Relaxed surfaces of Co2HfGa (Fm-3m)

Miller indices refer to the conventional cell with roughly a = 6.0 Å. A slab's termination, or an adsorbate's site, needn't be the most stable one. Unless it was free, the lattice is the bulk crystal's, which may come from another functional.

A (110) slab (12 Co, 6 Ga and 6 Hf atoms), relaxed in r2SCAN:
24
Lattice="4.3064 0 0 0 5.8784 0 0 0 25.7659" pbc="T T F"
Ga 2.153 0 7.503
Co 0 1.372 7.55
Hf 2.153 2.939 7.479
Co 0 4.506 7.55
Co 2.153 1.499 9.628
Ga 0 2.939 9.605
Co 2.153 4.379 9.628
Hf 0 0 9.689
Ga 2.153 0 11.806
Co 0 1.478 11.813
Hf 2.153 2.939 11.803
Co 0 4.4 11.813
Hf 0 0 13.963
Co 2.153 1.461 13.953
Ga 0 2.939 13.959
Co 2.153 4.418 13.953
Co 0 1.44 16.138
Hf 2.153 2.939 16.077
Co 0 4.439 16.138
Ga 2.153 0 16.161
Co 2.153 1.567 18.216
Co 2.153 4.311 18.216
Hf 0 0 18.286
Ga 0 2.939 18.263

A (331) slab (32 Co, 16 Ga and 16 Hf atoms, net moment 0.7 μB), relaxed in r2SCAN:
64
Lattice="4.3064 0 0 0 18.1534 0 0 0 26.1558" pbc="T T F"
Hf 2.153 2.246 7.658
Co 0 3.803 7.969
Co 2.153 12.956 8.007
Ga 2.153 5.164 8.207
Ga 0 14.316 8.269
Co 0 6.483 8.568
Co 2.153 15.612 8.587
Hf 2.153 8.015 8.846
Hf 0 17.175 8.823
Co 2.153 0.413 9.291
Co 0 9.538 9.257
Ga 0 1.812 9.583
Ga 2.153 10.894 9.555
Co 0 12.296 9.804
Co 2.153 3.222 9.933
Hf 0 4.668 10.338
Hf 2.153 13.758 10.362
Co 2.153 6.141 10.617
Co 0 15.247 10.647
Ga 0 7.55 10.92
Ga 2.153 16.616 10.963
Co 2.153 8.946 11.269
Co 0 18.015 11.277
Hf 2.153 1.305 11.691
Hf 0 10.401 11.661
Co 0 2.734 12.052
Co 2.153 11.802 12.061
Ga 2.153 4.179 12.399
Ga 0 13.263 12.38
Co 0 5.621 12.734
Co 2.153 14.694 12.768
Hf 2.153 7.035 13.06
Hf 0 16.109 13.096
Co 0 8.45 13.388
Co 2.153 17.522 13.422
Ga 0 0.811 13.756
Ga 2.153 9.881 13.775
Co 2.153 2.257 14.104
Co 0 11.342 14.095
Hf 0 3.685 14.465
Hf 2.153 12.743 14.495
Co 2.153 5.129 14.878
Co 0 14.198 14.887
Ga 0 6.528 15.193
Ga 2.153 15.594 15.236
Co 2.153 7.897 15.509
Co 0 17.003 15.539
Hf 2.153 0.322 15.818
Hf 0 9.386 15.794
Co 0 1.769 16.222
Co 2.153 10.848 16.351
Ga 2.153 3.178 16.573
Ga 0 12.25 16.6
Co 0 4.577 16.865
Co 2.153 13.606 16.899
Hf 2.153 5.969 17.332
Hf 0 15.128 17.31
Co 0 7.531 17.569
Co 2.153 16.66 17.588
Ga 2.153 8.827 17.886
Ga 0 17.98 17.949
Co 0 10.188 18.149
Co 2.153 1.187 18.187
Hf 0 2.744 18.498

A (111) slab (12 Co, 6 Ga and 6 Hf atoms), relaxed in r2SCAN with the first 10 atoms held:
24
Lattice="4.3064 0 0 0 7.287 0 0 0 25.4218" pbc="T T F"
Co 2.153 3.383 10.974
Co 0 7.026 10.974
Ga 2.153 0.925 11.842
Ga 0 4.568 11.842
Co 0 2.11 12.711
Co 2.153 5.754 12.711
Hf 2.153 3.296 13.579
Hf 0 6.939 13.579
Co 2.153 0.838 14.448
Co 0 4.481 14.448
Co 2.153 5.857 7.689
Ga 0 7.091 8.43
Ga 2.153 3.398 8.453
Co 0 4.692 9.139
Co 2.153 0.975 9.234
Hf 0 2.192 10.011
Hf 2.153 5.833 10.148
Ga 0 2.06 15.268
Ga 2.153 5.654 15.317
Co 0 6.896 16.1
Co 2.153 3.207 16.214
Hf 2.153 0.688 16.972
Hf 0 4.551 16.972
Co 0 2.026 17.711

A (210) slab (32 Co, 16 Ga and 16 Hf atoms, net moment 1 μB), relaxed in r2SCAN:
64
Lattice="6.0901 0 0 0 13.2405 0 0 0 25.8153" pbc="T T F"
Co 1.613 12.485 7.666
Co 4.478 12.485 7.666
Hf 0 10.443 8.148
Ga 3.045 10.459 8.147
Ga 0 3.689 8.278
Hf 3.045 3.761 8.256
Co 1.474 1.803 8.852
Co 4.616 1.803 8.852
Co 1.64 8.501 8.918
Co 4.45 8.501 8.918
Hf 0 6.437 9.38
Ga 3.045 6.46 9.504
Ga 0 13.05 9.525
Hf 3.045 13.05 9.609
Co 1.545 4.442 10.162
Co 4.545 4.442 10.162
Co 1.479 11.029 10.202
Co 4.611 11.029 10.202
Ga 0 9.014 10.828
Hf 0 2.415 10.9
Ga 3.045 2.426 10.872
Hf 3.045 9.043 10.919
Co 1.466 7.002 11.5
Co 4.624 7.002 11.5
Co 1.501 0.417 11.592
Co 4.589 0.417 11.592
Ga 0 5.035 12.23
Hf 3.045 5.05 12.24
Hf 0 11.635 12.239
Ga 3.045 11.64 12.228
Co 1.539 3.042 12.893
Co 4.551 3.042 12.893
Co 1.506 9.625 12.922
Co 4.584 9.625 12.922
Ga 0 1.026 13.587
Hf 3.045 1.031 13.577
Hf 0 7.617 13.576
Ga 3.045 7.631 13.586
Co 1.544 12.249 14.223
Co 4.546 12.249 14.223
Co 1.579 5.664 14.316
Co 4.511 5.664 14.316
Hf 0 3.623 14.896
Ga 0 10.241 14.943
Hf 3.045 10.251 14.915
Ga 3.045 3.652 14.987
Co 1.566 1.637 15.613
Co 4.524 1.637 15.613
Co 1.5 8.224 15.653
Co 4.59 8.224 15.653
Hf 0 12.857 16.206
Ga 0 6.207 16.312
Ga 3.045 12.857 16.29
Hf 3.045 6.23 16.436
Co 1.405 4.166 16.897
Co 4.685 4.166 16.897
Co 1.571 10.864 16.964
Co 4.519 10.864 16.964
Ga 3.045 8.978 17.537
Hf 0 8.906 17.56
Ga 0 2.207 17.668
Hf 3.045 2.223 17.667
Co 1.433 0.182 18.149
Co 4.658 0.182 18.149
